Relaxed structures from a DFT study of AlHCl adsorbed on Al-terminated Al3Ti(110)

They can include metastable forms and reference structures, such as a clean host or a free molecule. Learned potentials proposed many of the starting structures, and made any amorphous part.

A slab (Al67ClHTi18), relaxed in rev-vdW-DF2 with the first 48 atoms held:
87
Lattice="10.842 0 0 -2.7105 12.9145 0 0 0 25" pbc="T T F"
Al 1.355 2.152 6
Al 4.066 2.152 6
Al 6.776 2.152 6
Al 9.487 2.152 6
Al -1.355 6.457 6
Al 1.355 6.457 6
Al 4.066 6.457 6
Al 6.776 6.457 6
Al -1.355 10.762 6
Al 1.355 10.762 6
Al 4.066 10.762 6
Al 6.776 10.762 6
Al 0 0 7.355
Ti 2.711 0 7.355
Al 5.421 0 7.355
Ti 8.132 0 7.355
Ti 0 4.305 7.355
Al 2.71 4.305 7.355
Ti 5.421 4.305 7.355
Al 8.132 4.305 7.355
Al 0 8.61 7.355
Ti 2.711 8.61 7.355
Al 5.421 8.61 7.355
Ti 8.131 8.61 7.355
Al 1.355 2.152 8.71
Al 4.066 2.152 8.71
Al 6.776 2.152 8.71
Al 9.487 2.152 8.71
Al -1.355 6.457 8.71
Al 1.355 6.457 8.71
Al 4.066 6.457 8.71
Al 6.776 6.457 8.71
Al -1.355 10.762 8.71
Al 1.355 10.762 8.71
Al 4.066 10.762 8.71
Al 6.776 10.762 8.71
Ti 0 0 10.066
Al 2.711 0 10.066
Ti 5.421 0 10.066
Al 8.132 0 10.066
Al 0 4.305 10.066
Ti 2.71 4.305 10.066
Al 5.421 4.305 10.066
Ti 8.132 4.305 10.066
Ti 0 8.61 10.066
Al 2.711 8.61 10.066
Ti 5.421 8.61 10.066
Al 8.131 8.61 10.066
Al 1.353 2.163 11.386
Al 4.064 2.151 11.408
Al 6.771 2.151 11.409
Al 9.483 2.155 11.409
Al -1.355 6.456 11.409
Al 1.357 6.457 11.411
Al 4.068 6.456 11.408
Al 6.779 6.455 11.409
Al -1.361 10.768 11.395
Al 1.349 10.765 11.427
Al 4.066 10.758 11.386
Al 6.774 10.759 11.405
Ti 2.688 0.01 12.764
Ti -0.007 4.308 12.785
Ti 5.419 4.3 12.788
Ti 2.726 8.608 12.781
Ti 8.137 8.611 12.78
Ti 5.412 12.911 12.782
Al 10.813 0.011 12.915
Al 2.708 12.864 12.929
Al 2.703 4.303 12.98
Al 8.126 4.304 12.971
Al 0.009 8.619 12.996
Al 5.434 8.593 12.956
Al 1.312 2.167 14.021
Al 4.079 2.16 14.044
Al 4.118 10.746 14.028
Al -1.382 10.755 14.018
Al 6.77 2.138 14.062
Al 9.468 2.147 14.067
Al -1.35 6.456 14.062
Al 1.359 6.462 14.066
Al 4.062 6.459 14.062
Al 6.779 6.456 14.066
Al 6.786 10.767 14.058
Al 1.436 10.674 14.19
Al 0.233 12.713 15.355
H 1.351 11.363 15.8
Cl 2.267 0.381 17.297

A slab (Al67ClHTi18), relaxed in rev-vdW-DF2 with the first 48 atoms held:
87
Lattice="10.842 0 0 -2.7105 12.9145 0 0 0 25" pbc="T T F"
Al 1.355 2.152 6
Al 4.066 2.152 6
Al 6.776 2.152 6
Al 9.487 2.152 6
Al -1.355 6.457 6
Al 1.355 6.457 6
Al 4.066 6.457 6
Al 6.776 6.457 6
Al -1.355 10.762 6
Al 1.355 10.762 6
Al 4.066 10.762 6
Al 6.776 10.762 6
Al 0 0 7.355
Ti 2.711 0 7.355
Al 5.421 0 7.355
Ti 8.132 0 7.355
Ti 0 4.305 7.355
Al 2.71 4.305 7.355
Ti 5.421 4.305 7.355
Al 8.132 4.305 7.355
Al 0 8.61 7.355
Ti 2.711 8.61 7.355
Al 5.421 8.61 7.355
Ti 8.131 8.61 7.355
Al 1.355 2.152 8.71
Al 4.066 2.152 8.71
Al 6.776 2.152 8.71
Al 9.487 2.152 8.71
Al -1.355 6.457 8.71
Al 1.355 6.457 8.71
Al 4.066 6.457 8.71
Al 6.776 6.457 8.71
Al -1.355 10.762 8.71
Al 1.355 10.762 8.71
Al 4.066 10.762 8.71
Al 6.776 10.762 8.71
Ti 0 0 10.066
Al 2.711 0 10.066
Ti 5.421 0 10.066
Al 8.132 0 10.066
Al 0 4.305 10.066
Ti 2.71 4.305 10.066
Al 5.421 4.305 10.066
Ti 8.132 4.305 10.066
Ti 0 8.61 10.066
Al 2.711 8.61 10.066
Ti 5.421 8.61 10.066
Al 8.131 8.61 10.066
Al 1.35 2.151 11.409
Al 4.062 2.155 11.409
Al 6.774 2.163 11.386
Al 9.485 2.151 11.408
Al -1.353 6.456 11.408
Al 1.358 6.455 11.409
Al 4.066 6.456 11.409
Al 6.778 6.457 11.411
Al -1.355 10.758 11.386
Al 1.353 10.759 11.405
Al 4.06 10.768 11.394
Al 6.77 10.765 11.427
Ti 8.109 0.01 12.764
Ti -0.002 4.3 12.788
Ti 5.414 4.308 12.785
Ti 2.717 8.611 12.78
Ti 8.147 8.607 12.781
Ti -0.009 12.91 12.782
Al 5.393 0.011 12.916
Al 8.129 12.864 12.929
Al 2.705 4.304 12.971
Al 8.124 4.302 12.98
Al 0.013 8.593 12.956
Al 5.43 8.618 12.996
Al 6.734 2.167 14.021
Al 9.501 2.159 14.045
Al -1.303 10.746 14.028
Al 4.04 10.755 14.018
Al 1.349 2.138 14.062
Al 4.047 2.147 14.066
Al 1.359 6.456 14.066
Al 4.071 6.456 14.062
Al 6.78 6.462 14.066
Al 9.484 6.459 14.062
Al 1.366 10.767 14.058
Al 6.859 10.673 14.19
Al 5.654 12.711 15.355
H 6.773 11.364 15.8
Cl 7.681 0.373 17.297

A slab (Al67ClHTi18), relaxed in rev-vdW-DF2 with the first 48 atoms held:
87
Lattice="10.842 0 0 -2.7105 12.9145 0 0 0 25" pbc="T T F"
Al 1.355 2.152 6
Al 4.066 2.152 6
Al 6.776 2.152 6
Al 9.487 2.152 6
Al -1.355 6.457 6
Al 1.355 6.457 6
Al 4.066 6.457 6
Al 6.776 6.457 6
Al -1.355 10.762 6
Al 1.355 10.762 6
Al 4.066 10.762 6
Al 6.776 10.762 6
Al 0 0 7.355
Ti 2.711 0 7.355
Al 5.421 0 7.355
Ti 8.132 0 7.355
Ti 0 4.305 7.355
Al 2.71 4.305 7.355
Ti 5.421 4.305 7.355
Al 8.132 4.305 7.355
Al 0 8.61 7.355
Ti 2.711 8.61 7.355
Al 5.421 8.61 7.355
Ti 8.131 8.61 7.355
Al 1.355 2.152 8.71
Al 4.066 2.152 8.71
Al 6.776 2.152 8.71
Al 9.487 2.152 8.71
Al -1.355 6.457 8.71
Al 1.355 6.457 8.71
Al 4.066 6.457 8.71
Al 6.776 6.457 8.71
Al -1.355 10.762 8.71
Al 1.355 10.762 8.71
Al 4.066 10.762 8.71
Al 6.776 10.762 8.71
Ti 0 0 10.066
Al 2.711 0 10.066
Ti 5.421 0 10.066
Al 8.132 0 10.066
Al 0 4.305 10.066
Ti 2.71 4.305 10.066
Al 5.421 4.305 10.066
Ti 8.132 4.305 10.066
Ti 0 8.61 10.066
Al 2.711 8.61 10.066
Ti 5.421 8.61 10.066
Al 8.131 8.61 10.066
Al 1.354 2.15 11.406
Al 4.062 2.157 11.391
Al 6.771 2.152 11.418
Al 9.486 2.151 11.385
Al 1.352 6.458 11.409
Al 4.066 6.465 11.383
Al 6.771 6.453 11.418
Al 9.48 6.456 11.409
Al -1.354 10.758 11.408
Al 1.355 10.763 11.406
Al 4.067 10.764 11.41
Al 6.777 10.762 11.409
Ti 8.141 0.008 12.782
Ti -0.006 4.302 12.78
Ti 5.402 4.296 12.783
Ti 2.702 8.618 12.783
Ti 8.126 8.601 12.793
Ti 0.001 12.912 12.776
Al 2.682 4.318 12.924
Al 8.131 4.269 12.924
Al 5.434 0.026 12.987
Al -0.009 8.61 12.971
Al 5.417 8.607 12.979
Al -2.702 12.897 12.958
Al 4.015 2.121 14.009
Al 9.523 2.137 14.023
Al 4.01 6.5 14.011
Al 1.349 2.155 14.061
Al 6.776 6.437 14.063
Al 9.474 6.442 14.064
Al 1.33 6.452 14.066
Al -1.358 10.76 14.065
Al 1.357 10.766 14.057
Al 4.07 10.773 14.063
Al 6.769 10.765 14.064
Al 6.83 2.131 14.162
Al 5.218 4.232 15.437
Cl 6.748 2.754 16.479
H 4.376 4.729 16.707

A slab (Al67ClHTi18), relaxed in rev-vdW-DF2 with the first 48 atoms held:
87
Lattice="10.842 0 0 -2.7105 12.9145 0 0 0 25" pbc="T T F"
Al 1.355 2.152 6
Al 4.066 2.152 6
Al 6.776 2.152 6
Al 9.487 2.152 6
Al -1.355 6.457 6
Al 1.355 6.457 6
Al 4.066 6.457 6
Al 6.776 6.457 6
Al -1.355 10.762 6
Al 1.355 10.762 6
Al 4.066 10.762 6
Al 6.776 10.762 6
Al 0 0 7.355
Ti 2.711 0 7.355
Al 5.421 0 7.355
Ti 8.132 0 7.355
Ti 0 4.305 7.355
Al 2.71 4.305 7.355
Ti 5.421 4.305 7.355
Al 8.132 4.305 7.355
Al 0 8.61 7.355
Ti 2.711 8.61 7.355
Al 5.421 8.61 7.355
Ti 8.131 8.61 7.355
Al 1.355 2.152 8.71
Al 4.066 2.152 8.71
Al 6.776 2.152 8.71
Al 9.487 2.152 8.71
Al -1.355 6.457 8.71
Al 1.355 6.457 8.71
Al 4.066 6.457 8.71
Al 6.776 6.457 8.71
Al -1.355 10.762 8.71
Al 1.355 10.762 8.71
Al 4.066 10.762 8.71
Al 6.776 10.762 8.71
Ti 0 0 10.066
Al 2.711 0 10.066
Ti 5.421 0 10.066
Al 8.132 0 10.066
Al 0 4.305 10.066
Ti 2.71 4.305 10.066
Al 5.421 4.305 10.066
Ti 8.132 4.305 10.066
Ti 0 8.61 10.066
Al 2.711 8.61 10.066
Ti 5.421 8.61 10.066
Al 8.131 8.61 10.066
Al 1.353 2.152 11.409
Al 4.063 2.152 11.409
Al 6.773 2.15 11.407
Al 9.486 2.151 11.41
Al -1.355 6.453 11.386
Al 1.361 6.46 11.428
Al 4.072 6.464 11.393
Al 6.779 6.454 11.403
Al -1.351 10.761 11.407
Al 1.357 10.759 11.405
Al 4.069 10.773 11.39
Al 6.779 10.765 11.411
Ti 8.138 0.003 12.785
Ti -0.016 4.303 12.78
Ti 5.414 4.306 12.781
Ti 2.733 8.621 12.766
Ti 8.141 8.605 12.781
Ti 0.004 12.909 12.788
Al 0.003 8.556 12.928
Al 5.449 8.624 12.915
Al 0.007 0.001 12.973
Al 2.701 4.314 12.997
Al 8.117 4.286 12.955
Al 2.718 12.91 12.976
Al 9.434 6.438 14.028
Al 4.089 6.454 14.017
Al 1.344 10.767 14.041
Al 4.112 10.779 14.024
Al 4.062 2.148 14.063
Al 1.354 2.155 14.064
Al 6.77 2.152 14.065
Al 9.488 2.155 14.064
Al 6.765 6.464 14.055
Al -1.349 10.747 14.06
Al 6.794 10.758 14.069
Al 1.271 6.364 14.191
Al 2.471 8.407 15.356
H 1.355 7.059 15.8
Cl 3.142 8.992 17.299

A slab (Al67ClHTi18), relaxed in rev-vdW-DF2 with the first 48 atoms held:
87
Lattice="10.842 0 0 -2.7105 12.9145 0 0 0 25" pbc="T T F"
Al 1.355 2.152 6
Al 4.066 2.152 6
Al 6.776 2.152 6
Al 9.487 2.152 6
Al -1.355 6.457 6
Al 1.355 6.457 6
Al 4.066 6.457 6
Al 6.776 6.457 6
Al -1.355 10.762 6
Al 1.355 10.762 6
Al 4.066 10.762 6
Al 6.776 10.762 6
Al 0 0 7.355
Ti 2.711 0 7.355
Al 5.421 0 7.355
Ti 8.132 0 7.355
Ti 0 4.305 7.355
Al 2.71 4.305 7.355
Ti 5.421 4.305 7.355
Al 8.132 4.305 7.355
Al 0 8.61 7.355
Ti 2.711 8.61 7.355
Al 5.421 8.61 7.355
Ti 8.131 8.61 7.355
Al 1.355 2.152 8.71
Al 4.066 2.152 8.71
Al 6.776 2.152 8.71
Al 9.487 2.152 8.71
Al -1.355 6.457 8.71
Al 1.355 6.457 8.71
Al 4.066 6.457 8.71
Al 6.776 6.457 8.71
Al -1.355 10.762 8.71
Al 1.355 10.762 8.71
Al 4.066 10.762 8.71
Al 6.776 10.762 8.71
Ti 0 0 10.066
Al 2.711 0 10.066
Ti 5.421 0 10.066
Al 8.132 0 10.066
Al 0 4.305 10.066
Ti 2.71 4.305 10.066
Al 5.421 4.305 10.066
Ti 8.132 4.305 10.066
Ti 0 8.61 10.066
Al 2.711 8.61 10.066
Ti 5.421 8.61 10.066
Al 8.131 8.61 10.066
Al 6.772 2.148 11.4
Al 1.358 2.159 11.406
Al 4.065 2.151 11.405
Al 9.487 2.151 11.403
Al -1.35 6.453 11.392
Al 1.351 6.459 11.414
Al 4.063 6.459 11.406
Al 6.779 6.458 11.42
Al -1.35 10.767 11.393
Al 1.35 10.76 11.413
Al 4.061 10.76 11.408
Al 6.78 10.761 11.421
Ti 2.719 0.019 12.774
Ti 8.122 0.019 12.769
Ti 0.008 4.288 12.776
Ti 5.412 4.283 12.766
Ti 2.714 8.61 12.794
Al 0.01 0.065 12.921
Al 8.139 4.241 12.919
Al 0.022 8.611 12.907
Al 5.386 8.61 12.877
Ti 8.15 8.609 12.937
Al 5.419 0.011 12.964
Al 2.71 4.291 12.965
Al -1.323 6.354 14.021
Al -1.322 10.867 14.022
Al 4.061 2.148 14.063
Al 6.768 2.149 14.062
Al 1.36 2.159 14.07
Al 9.487 2.152 14.069
Al 6.718 6.241 14.071
Al 4.049 6.449 14.065
Al 1.358 6.455 14.066
Al 1.358 10.769 14.067
Al 4.05 10.766 14.067
Al 6.72 10.976 14.074
H 8.796 8.597 14.681
Al 7.074 8.61 15.27
Cl 6.903 8.599 17.38
